Tetragonal YZr4TiGe4 from first principles

This crystal was modelled from ScZr4TiSi4 (P4/m; itself a constructed crystal) by replacing Si by Ge, then replacing Sc by Y.

Method
r2SCAN: meta-GGA DFT (our DFT code), gave the structure
HISS+SOC: hybrid DFT (our DFT code), relaxed for itself
PBEsol: plane-wave DFT (our DFT code), relaxed for itself
SevenNet-l3i5: machine-learned potential, relaxed for itself

Computing times, on virtual CPUs of a shared AMD EPYC server
Method | k-points | One run
r2SCAN (our DFT code) | 5×5×9 | 71 s on 1 CPU
PBEsol (our DFT code) | 5×5×9 | 46 s on 1 CPU
rMS-RPBEl (VASP) | 5×5×9 | not given
revTPSS (VASP) | 5×5×9 | not given
HISS+SOC (our DFT code) | 5×5×9 | 5 min on 16 CPUs
SevenNet-l3i5 | n/a | under 1 s on 1 CPU
One run is the wall time to compute the 10-atom cell from scratch, at fixed geometry with those k-points, plus any analysis of its bands, orbitals and charges, which differs between methods.

HISS+SOC tends to make a metal's bands too wide and its moments too large, so a GGA is often nearer to measurement. HISS is a doubly range-separated hybrid on PBE, with exact exchange only at middle range. The density of states is a broadened average over interpolated bands, and can be 20% or more from the value at the Fermi level itself.

Properties
Property | r2SCAN | HISS+SOC | PBEsol | SevenNet-l3i5
Formation energy (eV/atom) | −0.801 | n/a | −0.812 | −0.760
Volume per atom (Å³) | 19.65 | 19.43 | 19.05 | 19.99
Bulk modulus (GPa) | 117 | n/a | 122 | 120
Density of states at E_F (states/eV per atom) | 0.88 | 0.66 | 0.92 | n/a
Shear modulus (GPa) | 73 | n/a | 75 | 46
Debye temperature from elasticity (K) | 405 | n/a | 408 | 326
Highest phonon at Γ (cm⁻¹) | n/a | n/a | 255 | 236

It has no band gap in r2SCAN. It has none in HISS+SOC either.

Stability
At 0 K, PBEsol finds no imaginary vibration at the zone centre.

Structure
Tetragonal, P4/m (No. 83), with a = 7.208 Å, c = 3.783 Å
Ge 4j (0.375, 0.135, 0)
Y 1a (0, 0, 0)
Ti 1c (1/2, 1/2, 0)
Zr 4k (0.180, 0.339, 1/2)